Relaxed structures from a DFT study of an adlayer of N(CH3)3 on Al-terminated γ-TiAl(110)

They can include metastable forms and reference structures, such as a clean host or a free molecule. Learned potentials proposed many of the starting structures, and made any amorphous part.

A slab (Al48C3H9NTi36), relaxed in rev-vdW-DF2 with the first 48 atoms held:
97
Lattice="12.1905 0 0 -4.0635 11.2331 0 0 0 25" pbc="T T F"
Al 0 1.404 6
Al 4.064 1.404 6
Al 8.127 1.404 6
Al 0 4.212 6
Al 4.064 4.212 6
Al 8.127 4.212 6
Al 0 7.021 6
Al 4.064 7.021 6
Al 8.127 7.021 6
Al 0 9.829 6
Al 4.064 9.829 6
Al 8.127 9.829 6
Ti 2.032 0 7.404
Ti 6.095 0 7.404
Ti 10.159 0 7.404
Ti 2.032 2.808 7.404
Ti 6.095 2.808 7.404
Ti 10.159 2.808 7.404
Ti -2.032 5.617 7.404
Ti 2.032 5.617 7.404
Ti 6.095 5.617 7.404
Ti -2.032 8.425 7.404
Ti 2.032 8.425 7.404
Ti 6.095 8.425 7.404
Al 0 1.404 8.808
Al 4.064 1.404 8.808
Al 8.127 1.404 8.808
Al 0 4.212 8.808
Al 4.064 4.212 8.808
Al 8.127 4.212 8.808
Al 0 7.021 8.808
Al 4.064 7.021 8.808
Al 8.127 7.021 8.808
Al 0 9.829 8.808
Al 4.064 9.829 8.808
Al 8.127 9.829 8.808
Ti 2.032 0 10.212
Ti 6.095 0 10.212
Ti 10.159 0 10.212
Ti 2.032 2.808 10.212
Ti 6.095 2.808 10.212
Ti 10.159 2.808 10.212
Ti -2.032 5.617 10.212
Ti 2.032 5.617 10.212
Ti 6.095 5.617 10.212
Ti -2.032 8.425 10.212
Ti 2.032 8.425 10.212
Ti 6.095 8.425 10.212
Al -0.002 1.398 11.636
Al 4.066 1.397 11.638
Al 8.127 1.408 11.626
Al 0 4.213 11.632
Al 4.061 4.21 11.634
Al 8.129 4.215 11.634
Al 0.004 7.029 11.639
Al 4.062 7.018 11.623
Al 8.124 7.026 11.637
Al 0.008 9.829 11.643
Al 4.064 9.829 11.641
Al 8.12 9.828 11.64
Ti 2.029 2.803 13.043
Ti 6.085 2.809 13.04
Ti 10.172 2.811 13.039
Ti -2.026 5.624 13.046
Ti 2.02 5.617 13.04
Ti 6.102 5.614 13.039
Ti -2.036 8.432 13.057
Ti 2.067 8.434 13.07
Ti 6.068 8.43 13.06
Ti -2.035 11.225 13.056
Ti 2.066 11.226 13.066
Ti 6.068 11.228 13.057
Al 8.127 1.436 14.325
Al 4.062 6.991 14.318
Al -0.005 1.399 14.363
Al 4.065 1.398 14.363
Al 0.001 4.213 14.364
Al 4.059 4.21 14.358
Al 8.131 4.216 14.357
Al 0.007 7.031 14.367
Al 8.12 7.023 14.367
Al 0.014 9.829 14.367
Al 8.109 9.827 14.371
Al 4.078 9.825 14.576
H 6.679 0.118 16.848
N 4.117 9.856 16.772
H 9.093 0.538 16.873
H 5.313 8.116 16.945
H 2.015 9.677 16.931
H 6.161 10.399 16.859
H 3.545 7.83 17.009
C 5.197 10.751 17.248
C 4.356 8.503 17.323
C 2.812 10.354 17.267
H 4.383 8.543 18.427
H 2.819 10.407 18.37
H 5.217 10.764 18.353

A slab (Al48C3H9NTi36), relaxed in rev-vdW-DF2 with the first 48 atoms held:
97
Lattice="12.1905 0 0 -4.0635 11.2331 0 0 0 25" pbc="T T F"
Al 0 1.404 6
Al 4.064 1.404 6
Al 8.127 1.404 6
Al 0 4.212 6
Al 4.064 4.212 6
Al 8.127 4.212 6
Al 0 7.021 6
Al 4.064 7.021 6
Al 8.127 7.021 6
Al 0 9.829 6
Al 4.064 9.829 6
Al 8.127 9.829 6
Ti 2.032 0 7.404
Ti 6.095 0 7.404
Ti 10.159 0 7.404
Ti 2.032 2.808 7.404
Ti 6.095 2.808 7.404
Ti 10.159 2.808 7.404
Ti -2.032 5.617 7.404
Ti 2.032 5.617 7.404
Ti 6.095 5.617 7.404
Ti -2.032 8.425 7.404
Ti 2.032 8.425 7.404
Ti 6.095 8.425 7.404
Al 0 1.404 8.808
Al 4.064 1.404 8.808
Al 8.127 1.404 8.808
Al 0 4.212 8.808
Al 4.064 4.212 8.808
Al 8.127 4.212 8.808
Al 0 7.021 8.808
Al 4.064 7.021 8.808
Al 8.127 7.021 8.808
Al 0 9.829 8.808
Al 4.064 9.829 8.808
Al 8.127 9.829 8.808
Ti 2.032 0 10.212
Ti 6.095 0 10.212
Ti 10.159 0 10.212
Ti 2.032 2.808 10.212
Ti 6.095 2.808 10.212
Ti 10.159 2.808 10.212
Ti -2.032 5.617 10.212
Ti 2.032 5.617 10.212
Ti 6.095 5.617 10.212
Ti -2.032 8.425 10.212
Ti 2.032 8.425 10.212
Ti 6.095 8.425 10.212
Al 0.003 1.411 11.637
Al 4.063 1.401 11.627
Al 8.125 1.411 11.637
Al 0.008 4.213 11.641
Al 4.064 4.213 11.64
Al 8.12 4.213 11.642
Al 0.003 7.015 11.638
Al 4.064 7.024 11.623
Al 8.124 7.014 11.638
Al -0.002 9.827 11.634
Al 4.066 9.831 11.634
Al 8.127 9.829 11.632
Ti 2.019 -0.001 13.04
Ti 10.163 0.007 13.043
Ti -2.036 8.418 13.046
Ti 2.024 8.428 13.04
Ti 6.108 8.427 13.039
Ti 2.041 11.232 13.04
Ti 2.064 2.816 13.061
Ti 6.064 2.815 13.061
Ti 10.157 2.817 13.056
Ti -2.031 5.611 13.057
Ti 2.063 5.611 13.065
Ti 6.064 5.61 13.065
Al 4.061 1.373 14.326
Al 4.065 7.052 14.318
Al 0.004 1.413 14.363
Al 8.124 1.409 14.363
Al 0.016 4.214 14.368
Al 8.111 4.213 14.369
Al 0.006 7.017 14.367
Al 8.12 7.013 14.368
Al -0.004 9.826 14.357
Al 4.068 9.832 14.358
Al 8.127 9.83 14.364
Al 4.065 4.218 14.576
H 5.255 2.427 16.847
H 2.797 2.486 16.841
N 4.067 4.184 16.773
H 6.166 3.955 16.899
H 1.959 4.055 16.904
H 3.213 6.11 16.995
H 5.005 6.071 16.986
C 5.259 3.448 17.255
C 2.842 3.503 17.255
C 4.099 5.554 17.333
H 5.258 3.407 18.358
H 2.843 3.458 18.358
H 4.103 5.513 18.437

A slab (Al48C6H18N2Ti36), relaxed in rev-vdW-DF2 with the first 48 atoms held:
110
Lattice="12.1905 0 0 -4.0635 11.2331 0 0 0 25" pbc="T T F"
Al 0 1.404 6
Al 4.064 1.404 6
Al 8.127 1.404 6
Al 0 4.212 6
Al 4.064 4.212 6
Al 8.127 4.212 6
Al 0 7.021 6
Al 4.064 7.021 6
Al 8.127 7.021 6
Al 0 9.829 6
Al 4.064 9.829 6
Al 8.127 9.829 6
Ti 2.032 0 7.404
Ti 6.095 0 7.404
Ti 10.159 0 7.404
Ti 2.032 2.808 7.404
Ti 6.095 2.808 7.404
Ti 10.159 2.808 7.404
Ti -2.032 5.617 7.404
Ti 2.032 5.617 7.404
Ti 6.095 5.617 7.404
Ti -2.032 8.425 7.404
Ti 2.032 8.425 7.404
Ti 6.095 8.425 7.404
Al 0 1.404 8.808
Al 4.064 1.404 8.808
Al 8.127 1.404 8.808
Al 0 4.212 8.808
Al 4.064 4.212 8.808
Al 8.127 4.212 8.808
Al 0 7.021 8.808
Al 4.064 7.021 8.808
Al 8.127 7.021 8.808
Al 0 9.829 8.808
Al 4.064 9.829 8.808
Al 8.127 9.829 8.808
Ti 2.032 0 10.212
Ti 6.095 0 10.212
Ti 10.159 0 10.212
Ti 2.032 2.808 10.212
Ti 6.095 2.808 10.212
Ti 10.159 2.808 10.212
Ti -2.032 5.617 10.212
Ti 2.032 5.617 10.212
Ti 6.095 5.617 10.212
Ti -2.032 8.425 10.212
Ti 2.032 8.425 10.212
Ti 6.095 8.425 10.212
Al 0 1.404 11.642
Al 4.064 1.412 11.625
Al 8.126 1.396 11.625
Al -0.01 4.21 11.643
Al 4.072 4.214 11.638
Al 8.127 4.213 11.636
Al -0.005 7.009 11.628
Al 4.064 7.02 11.636
Al 8.133 7.032 11.628
Al 0 9.828 11.636
Al 4.055 9.827 11.638
Al 8.137 9.831 11.643
Ti 2.026 2.816 13.049
Ti 6.13 2.815 13.043
Ti 2.046 5.605 13.047
Ti 6.081 8.434 13.047
Ti 1.997 11.225 13.043
Ti 6.101 11.224 13.048
Ti 10.124 2.809 13.064
Ti 6.123 5.62 13.053
Ti 10.11 5.607 13.066
Ti -1.983 8.432 13.066
Ti 2.004 8.42 13.052
Ti -1.997 11.231 13.064
Al 4.069 1.437 14.316
Al 8.122 1.369 14.316
Al -0.008 6.98 14.32
Al 8.136 7.06 14.32
Al 0 1.403 14.365
Al -0.014 4.209 14.36
Al 4.088 4.216 14.364
Al 4.064 7.02 14.365
Al 4.039 9.825 14.364
Al 8.142 9.832 14.36
Al 8.103 4.212 14.553
Al 0.024 9.829 14.553
H 6.16 3.192 16.811
N 8.025 4.189 16.77
N 0.101 9.851 16.771
H 1.96 10.86 16.815
H 4.594 0.687 16.922
H 7.582 2.122 16.919
H 9.809 3.057 16.884
H 10.036 4.822 16.923
H 6.482 5.637 16.861
H 1.655 8.414 16.86
H -1.905 9.203 16.922
H -1.69 10.97 16.885
H 8.138 6.291 16.998
H 0.004 7.748 16.995
C 7.164 3.085 17.247
C 0.954 10.96 17.249
C 9.402 3.998 17.279
C 7.478 5.461 17.29
C 0.657 8.582 17.288
C -1.277 10.032 17.28
H 7.106 3.099 18.351
H 9.402 3.975 18.385
H 7.413 5.424 18.393
H 0.721 8.618 18.391
H -1.278 10.054 18.385
H 1.012 10.945 18.354

A slab (Al48C6H18N2Ti36), relaxed in rev-vdW-DF2 with the first 48 atoms held:
110
Lattice="12.1905 0 0 -4.0635 11.2331 0 0 0 25" pbc="T T F"
Al 0 1.404 6
Al 4.064 1.404 6
Al 8.127 1.404 6
Al 0 4.212 6
Al 4.064 4.212 6
Al 8.127 4.212 6
Al 0 7.021 6
Al 4.064 7.021 6
Al 8.127 7.021 6
Al 0 9.829 6
Al 4.064 9.829 6
Al 8.127 9.829 6
Ti 2.032 0 7.404
Ti 6.095 0 7.404
Ti 10.159 0 7.404
Ti 2.032 2.808 7.404
Ti 6.095 2.808 7.404
Ti 10.159 2.808 7.404
Ti -2.032 5.617 7.404
Ti 2.032 5.617 7.404
Ti 6.095 5.617 7.404
Ti -2.032 8.425 7.404
Ti 2.032 8.425 7.404
Ti 6.095 8.425 7.404
Al 0 1.404 8.808
Al 4.064 1.404 8.808
Al 8.127 1.404 8.808
Al 0 4.212 8.808
Al 4.064 4.212 8.808
Al 8.127 4.212 8.808
Al 0 7.021 8.808
Al 4.064 7.021 8.808
Al 8.127 7.021 8.808
Al 0 9.829 8.808
Al 4.064 9.829 8.808
Al 8.127 9.829 8.808
Ti 2.032 0 10.212
Ti 6.095 0 10.212
Ti 10.159 0 10.212
Ti 2.032 2.808 10.212
Ti 6.095 2.808 10.212
Ti 10.159 2.808 10.212
Ti -2.032 5.617 10.212
Ti 2.032 5.617 10.212
Ti 6.095 5.617 10.212
Ti -2.032 8.425 10.212
Ti 2.032 8.425 10.212
Ti 6.095 8.425 10.212
Al 0 1.403 11.643
Al 4.065 1.411 11.625
Al 8.126 1.396 11.624
Al -0.009 4.209 11.643
Al 4.072 4.213 11.637
Al 8.126 4.213 11.636
Al -0.005 7.008 11.628
Al 4.064 7.02 11.635
Al 8.132 7.032 11.629
Al 0.001 9.826 11.636
Al 4.056 9.827 11.637
Al 8.137 9.83 11.643
Ti 2.028 2.813 13.048
Ti 6.13 2.814 13.044
Ti 2.049 5.603 13.047
Ti 6.12 5.619 13.05
Ti 2.008 8.418 13.049
Ti 6.08 8.434 13.047
Ti 1.998 11.224 13.043
Ti 6.1 11.224 13.048
Ti 10.122 2.809 13.067
Ti 10.11 5.606 13.066
Ti -1.982 8.431 13.067
Ti -1.994 11.228 13.067
Al 4.07 1.435 14.319
Al 8.121 1.369 14.315
Al -0.006 6.978 14.318
Al 8.136 7.059 14.321
Al 0 1.403 14.365
Al -0.013 4.207 14.359
Al 4.089 4.212 14.366
Al 4.064 7.019 14.365
Al 4.039 9.824 14.364
Al 8.142 9.831 14.36
Al 8.1 4.211 14.553
Al 0.032 9.825 14.553
H 6.331 2.929 16.825
N 8.011 4.213 16.769
H 6.254 5.394 16.818
H 1.727 8.442 16.834
N 0.135 9.836 16.769
H 1.965 10.898 16.796
H 4.57 0.681 16.935
H 9.947 3.377 16.924
H 9.897 5.157 16.901
H -1.854 9.137 16.933
H -1.683 10.909 16.911
H 7.91 2.106 16.972
H 7.776 6.311 16.951
H 0.098 7.729 16.98
C 0.964 10.964 17.245
C 7.335 2.996 17.268
C 9.397 4.257 17.286
C 7.261 5.39 17.258
C 0.73 8.58 17.273
C -1.243 9.977 17.292
H 1.038 10.94 18.349
H 7.263 3.027 18.371
H 9.394 4.27 18.392
H 7.194 5.364 18.362
H 0.803 8.61 18.377
H -1.233 9.991 18.398

A slab (Al48C6H18N2Ti36), relaxed in rev-vdW-DF2 with the first 48 atoms held:
110
Lattice="12.1905 0 0 -4.0635 11.2331 0 0 0 25" pbc="T T F"
Al 0 1.404 6
Al 4.064 1.404 6
Al 8.127 1.404 6
Al 0 4.212 6
Al 4.064 4.212 6
Al 8.127 4.212 6
Al 0 7.021 6
Al 4.064 7.021 6
Al 8.127 7.021 6
Al 0 9.829 6
Al 4.064 9.829 6
Al 8.127 9.829 6
Ti 2.032 0 7.404
Ti 6.095 0 7.404
Ti 10.159 0 7.404
Ti 2.032 2.808 7.404
Ti 6.095 2.808 7.404
Ti 10.159 2.808 7.404
Ti -2.032 5.617 7.404
Ti 2.032 5.617 7.404
Ti 6.095 5.617 7.404
Ti -2.032 8.425 7.404
Ti 2.032 8.425 7.404
Ti 6.095 8.425 7.404
Al 0 1.404 8.808
Al 4.064 1.404 8.808
Al 8.127 1.404 8.808
Al 0 4.212 8.808
Al 4.064 4.212 8.808
Al 8.127 4.212 8.808
Al 0 7.021 8.808
Al 4.064 7.021 8.808
Al 8.127 7.021 8.808
Al 0 9.829 8.808
Al 4.064 9.829 8.808
Al 8.127 9.829 8.808
Ti 2.032 0 10.212
Ti 6.095 0 10.212
Ti 10.159 0 10.212
Ti 2.032 2.808 10.212
Ti 6.095 2.808 10.212
Ti 10.159 2.808 10.212
Ti -2.032 5.617 10.212
Ti 2.032 5.617 10.212
Ti 6.095 5.617 10.212
Ti -2.032 8.425 10.212
Ti 2.032 8.425 10.212
Ti 6.095 8.425 10.212
Al -0.003 1.393 11.629
Al 4.064 1.407 11.639
Al 8.13 1.413 11.623
Al -0.001 4.213 11.636
Al 4.055 4.212 11.641
Al 8.136 4.216 11.639
Al 0.003 7.03 11.623
Al 4.06 7.01 11.63
Al 8.127 7.024 11.639
Al 0.009 9.832 11.639
Al 4.063 9.829 11.636
Al 8.118 9.828 11.64
Ti 6.09 2.821 13.047
Ti 10.198 2.816 13.048
Ti 6.11 5.611 13.049
Ti -2.037 8.437 13.047
Ti 2.071 8.432 13.049
Ti -2.017 11.228 13.048
Ti 6.123 0.004 13.055
Ti 1.996 2.81 13.061
Ti -2.004 5.62 13.055
Ti 1.985 5.608 13.06
Ti 6.059 8.427 13.061
Ti 6.049 11.224 13.059
Al -0.006 1.366 14.325
Al 8.135 1.442 14.312
Al 4.058 6.983 14.326
Al 0.008 7.059 14.312
Al 4.068 1.409 14.365
Al 4.047 4.211 14.358
Al 8.148 4.219 14.362
Al 8.132 7.026 14.365
Al 0.021 9.835 14.362
Al 8.111 9.828 14.357
Al -0.014 4.218 14.553
Al 4.051 9.836 14.553
H 1.443 2.689 16.842
N -0.05 4.19 16.773
H 5.52 8.321 16.842
N 4.019 9.814 16.774
H 6.887 0.32 16.937
H 11.221 2.283 16.863
H 10.095 3.661 16.863
H 2.052 4.359 16.911
H -1.237 5.935 16.938
H 3.11 7.902 16.869
H 1.976 9.273 16.866
H 6.119 9.995 16.91
H 8.653 0.605 16.992
H 0.53 6.212 16.995
C -1.132 3.3 17.249
C 1.255 3.688 17.26
C -0.283 5.545 17.318
C 2.942 8.919 17.253
C 5.326 9.319 17.259
C 3.78 11.168 17.317
H -1.148 3.28 18.354
H 1.257 3.641 18.364
H -0.307 5.512 18.423
H 2.926 8.901 18.358
H 5.33 9.273 18.364
H 3.756 11.136 18.422

A slab (Al48C6H18N2Ti36), relaxed in rev-vdW-DF2 with the first 48 atoms held:
110
Lattice="12.1905 0 0 -4.0635 11.2331 0 0 0 25" pbc="T T F"
Al 0 1.404 6
Al 4.064 1.404 6
Al 8.127 1.404 6
Al 0 4.212 6
Al 4.064 4.212 6
Al 8.127 4.212 6
Al 0 7.021 6
Al 4.064 7.021 6
Al 8.127 7.021 6
Al 0 9.829 6
Al 4.064 9.829 6
Al 8.127 9.829 6
Ti 2.032 0 7.404
Ti 6.095 0 7.404
Ti 10.159 0 7.404
Ti 2.032 2.808 7.404
Ti 6.095 2.808 7.404
Ti 10.159 2.808 7.404
Ti -2.032 5.617 7.404
Ti 2.032 5.617 7.404
Ti 6.095 5.617 7.404
Ti -2.032 8.425 7.404
Ti 2.032 8.425 7.404
Ti 6.095 8.425 7.404
Al 0 1.404 8.808
Al 4.064 1.404 8.808
Al 8.127 1.404 8.808
Al 0 4.212 8.808
Al 4.064 4.212 8.808
Al 8.127 4.212 8.808
Al 0 7.021 8.808
Al 4.064 7.021 8.808
Al 8.127 7.021 8.808
Al 0 9.829 8.808
Al 4.064 9.829 8.808
Al 8.127 9.829 8.808
Ti 2.032 0 10.212
Ti 6.095 0 10.212
Ti 10.159 0 10.212
Ti 2.032 2.808 10.212
Ti 6.095 2.808 10.212
Ti 10.159 2.808 10.212
Ti -2.032 5.617 10.212
Ti 2.032 5.617 10.212
Ti 6.095 5.617 10.212
Ti -2.032 8.425 10.212
Ti 2.032 8.425 10.212
Ti 6.095 8.425 10.212
Al -0.004 1.396 11.626
Al 4.064 1.4 11.639
Al 8.131 1.416 11.627
Al 0.003 4.214 11.636
Al 4.054 4.21 11.637
Al 8.136 4.213 11.644
Al 0.003 7.032 11.627
Al 4.061 7.013 11.626
Al 8.127 7.016 11.639
Al 0.009 9.83 11.642
Al 4.066 9.831 11.636
Al 8.118 9.827 11.637
Ti 2.009 2.804 13.05
Ti 6.075 2.815 13.049
Ti 1.999 5.613 13.045
Ti 6.095 5.605 13.047
Ti -2.051 8.431 13.048
Ti -2.029 11.221 13.047
Ti 6.133 -0.001 13.066
Ti 10.211 2.821 13.064
Ti -1.992 5.614 13.067
Ti 2.081 8.437 13.056
Ti 6.069 8.423 13.051
Ti 6.058 11.23 13.052
Al -0.011 1.37 14.321
Al 8.134 1.446 14.315
Al 4.054 6.987 14.323
Al 0.004 7.06 14.315
Al 4.06 1.396 14.367
Al 4.038 4.208 14.367
Al 8.141 4.214 14.358
Al 8.123 7.013 14.363
Al 0.016 9.831 14.357
Al 8.106 9.827 14.362
Al 0.03 4.215 14.553
Al 4.08 9.835 14.555
H 1.852 2.996 16.823
N 0.119 4.213 16.77
H 1.824 5.465 16.824
H 2.649 8.283 16.83
N 4.124 9.798 16.775
H 9.356 0.319 16.944
H 10.405 3.306 16.905
H -1.802 5.086 16.92
H 5.069 7.899 16.854
H 6.176 9.289 16.853
H 2.021 9.945 16.927
H 7.586 0.58 17.011
H 0.311 2.111 16.959
H 0.261 6.317 16.968
C 5.218 8.917 17.242
C 0.845 3.022 17.263
C -1.268 4.198 17.286
C 0.819 5.418 17.266
C 2.827 9.278 17.262
C 4.343 11.152 17.326
H 5.24 8.893 18.347
H 0.913 3.05 18.366
H -1.265 4.19 18.392
H 0.89 5.388 18.369
H 2.831 9.216 18.366
H 4.373 11.113 18.431

A slab (Al48C9H27N3Ti36), relaxed in rev-vdW-DF2 with the first 48 atoms held:
123
Lattice="12.1905 0 0 -4.0635 11.2331 0 0 0 25" pbc="T T F"
Al 0 1.404 6
Al 4.064 1.404 6
Al 8.127 1.404 6
Al 0 4.212 6
Al 4.064 4.212 6
Al 8.127 4.212 6
Al 0 7.021 6
Al 4.064 7.021 6
Al 8.127 7.021 6
Al 0 9.829 6
Al 4.064 9.829 6
Al 8.127 9.829 6
Ti 2.032 0 7.404
Ti 6.095 0 7.404
Ti 10.159 0 7.404
Ti 2.032 2.808 7.404
Ti 6.095 2.808 7.404
Ti 10.159 2.808 7.404
Ti -2.032 5.617 7.404
Ti 2.032 5.617 7.404
Ti 6.095 5.617 7.404
Ti -2.032 8.425 7.404
Ti 2.032 8.425 7.404
Ti 6.095 8.425 7.404
Al 0 1.404 8.808
Al 4.064 1.404 8.808
Al 8.127 1.404 8.808
Al 0 4.212 8.808
Al 4.064 4.212 8.808
Al 8.127 4.212 8.808
Al 0 7.021 8.808
Al 4.064 7.021 8.808
Al 8.127 7.021 8.808
Al 0 9.829 8.808
Al 4.064 9.829 8.808
Al 8.127 9.829 8.808
Ti 2.032 0 10.212
Ti 6.095 0 10.212
Ti 10.159 0 10.212
Ti 2.032 2.808 10.212
Ti 6.095 2.808 10.212
Ti 10.159 2.808 10.212
Ti -2.032 5.617 10.212
Ti 2.032 5.617 10.212
Ti 6.095 5.617 10.212
Ti -2.032 8.425 10.212
Ti 2.032 8.425 10.212
Ti 6.095 8.425 10.212
Al 0.007 1.396 11.644
Al 4.051 1.399 11.632
Al 8.133 1.397 11.634
Al -0.001 4.225 11.619
Al 4.062 4.205 11.632
Al 8.128 4.206 11.613
Al -0.009 7.024 11.638
Al 4.07 7.025 11.629
Al 8.127 7.032 11.645
Al 4.069 9.831 11.637
Al 8.138 9.829 11.639
Al -0.01 9.826 11.657
Ti 6.097 2.793 13.028
Ti 10.188 2.809 13.027
Ti 2.065 5.62 13.034
Ti 6.108 5.611 13.027
Ti 2.032 8.426 13.047
Ti 2.02 11.229 13.05
Ti 10.18 0.006 13.059
Ti 1.99 2.802 13.052
Ti 10.101 5.636 13.05
Ti -2.03 8.425 13.116
Ti 6.105 8.422 13.058
Ti -2.028 11.227 13.114
Al 4.05 1.426 14.325
Al 4.069 4.203 14.346
Al 8.127 4.171 14.291
Al 0.002 4.26 14.289
Al -0.008 7 14.327
Al 8.127 9.827 14.331
Al 8.137 1.399 14.354
Al 4.078 7.019 14.355
Al 4.072 9.834 14.366
Al -0.037 1.433 14.536
Al 8.072 6.995 14.538
Al 0.072 9.827 14.557
H 6.015 0.029 16.735
H 6.795 4.969 16.705
H 2.273 8.832 16.689
N -0.164 1.64 16.788
H 10.025 2.319 16.764
H 1.398 3.062 16.847
H -0.941 3.608 16.779
H 5.828 6.454 16.807
N 7.916 6.767 16.793
N 0.408 9.819 16.806
H 9.197 5.092 16.852
H -2.165 6.655 16.929
H 0.877 7.755 16.901
H 4.386 0.693 17.011
H 1.924 1.373 16.952
H 6.886 8.59 17.021
H 6.653 11.229 16.971
H -1.323 8.671 17.094
H 8.665 8.704 17.121
H -1.582 10.431 17.113
H -3.802 10.838 17.095
C 10.995 2.618 17.185
C 6.738 5.962 17.175
C 1.309 8.719 17.204
C 1.154 2.083 17.284
C 9.142 6.103 17.279
C 0.999 11.095 17.257
C 11.682 0.334 17.375
C 7.794 8.1 17.404
C -0.907 9.627 17.437
H 10.932 2.677 18.289
H 6.692 5.854 18.276
H 1.46 8.729 18.301
H 1.15 2.153 18.389
H 9.138 6.043 18.385
H 1.164 11.073 18.352
H 11.625 0.405 18.479
H 7.74 8.021 18.507
H -0.822 9.627 18.541

A slab (Al48C9H27N3Ti36), relaxed in rev-vdW-DF2 with the first 48 atoms held:
123
Lattice="12.1905 0 0 -4.0635 11.2331 0 0 0 25" pbc="T T F"
Al 0 1.404 6
Al 4.064 1.404 6
Al 8.127 1.404 6
Al 0 4.212 6
Al 4.064 4.212 6
Al 8.127 4.212 6
Al 0 7.021 6
Al 4.064 7.021 6
Al 8.127 7.021 6
Al 0 9.829 6
Al 4.064 9.829 6
Al 8.127 9.829 6
Ti 2.032 0 7.404
Ti 6.095 0 7.404
Ti 10.159 0 7.404
Ti 2.032 2.808 7.404
Ti 6.095 2.808 7.404
Ti 10.159 2.808 7.404
Ti -2.032 5.617 7.404
Ti 2.032 5.617 7.404
Ti 6.095 5.617 7.404
Ti -2.032 8.425 7.404
Ti 2.032 8.425 7.404
Ti 6.095 8.425 7.404
Al 0 1.404 8.808
Al 4.064 1.404 8.808
Al 8.127 1.404 8.808
Al 0 4.212 8.808
Al 4.064 4.212 8.808
Al 8.127 4.212 8.808
Al 0 7.021 8.808
Al 4.064 7.021 8.808
Al 8.127 7.021 8.808
Al 0 9.829 8.808
Al 4.064 9.829 8.808
Al 8.127 9.829 8.808
Ti 2.032 0 10.212
Ti 6.095 0 10.212
Ti 10.159 0 10.212
Ti 2.032 2.808 10.212
Ti 6.095 2.808 10.212
Ti 10.159 2.808 10.212
Ti -2.032 5.617 10.212
Ti 2.032 5.617 10.212
Ti 6.095 5.617 10.212
Ti -2.032 8.425 10.212
Ti 2.032 8.425 10.212
Ti 6.095 8.425 10.212
Al 0 1.415 11.645
Al 4.055 1.408 11.638
Al 8.133 1.409 11.629
Al 0.011 4.213 11.639
Al 8.132 4.214 11.637
Al 0.006 7.013 11.644
Al 4.051 7.016 11.632
Al 8.133 7.014 11.633
Al -0.001 9.841 11.619
Al 4.061 9.822 11.632
Al 8.128 9.823 11.613
Al 4.054 4.21 11.657
Ti 1.974 0.02 13.05
Ti 6.128 0.004 13.034
Ti 6.095 2.81 13.046
Ti 6.084 5.613 13.049
Ti -2.003 8.426 13.027
Ti 6.098 8.411 13.028
Ti 6.108 11.228 13.027
Ti 2.034 2.809 13.116
Ti 10.168 2.806 13.058
Ti -2.011 5.623 13.058
Ti 2.035 5.612 13.114
Ti 1.99 8.42 13.053
Al 4.055 1.384 14.327
Al 0 4.211 14.331
Al 4.051 7.043 14.324
Al 4.069 9.82 14.346
Al 8.127 9.789 14.291
Al 0.002 9.877 14.289
Al 8.142 1.402 14.354
Al 8.135 4.218 14.366
Al 8.138 7.017 14.354
Al -0.055 1.38 14.538
Al -0.038 7.05 14.536
Al 4.136 4.211 14.557
H 6.333 3.215 16.688
H 6.014 5.646 16.736
H 6.789 10.588 16.702
H 9.887 0.841 16.804
N -0.214 1.15 16.793
N 4.469 4.205 16.806
N -0.168 7.254 16.788
H -2.167 7.938 16.763
H -0.94 9.225 16.782
H 1.895 1.036 16.933
H 4.935 2.14 16.903
H 1.397 8.674 16.851
H -2.999 10.707 16.852
H 10.947 2.974 17.022
H -1.481 5.613 16.967
H 4.386 6.312 17.009
H 1.92 6.984 16.952
H 0.535 3.087 17.123
H 2.735 3.059 17.091
H 2.48 4.82 17.111
H 0.254 5.218 17.093
C 10.796 0.347 17.172
C 5.369 3.104 17.205
C -1.197 8.235 17.186
C 1.01 0.485 17.28
C 5.061 5.48 17.257
C 1.152 7.695 17.285
C -0.336 2.484 17.405
C 3.153 4.014 17.435
C -0.515 5.949 17.373
H 10.749 0.239 18.273
H 5.52 3.115 18.301
H -1.261 8.293 18.29
H 1.004 0.423 18.386
H 5.224 5.458 18.352
H 1.147 7.761 18.39
H -0.391 2.404 18.508
H 3.237 4.013 18.54
H -0.573 6.018 18.477
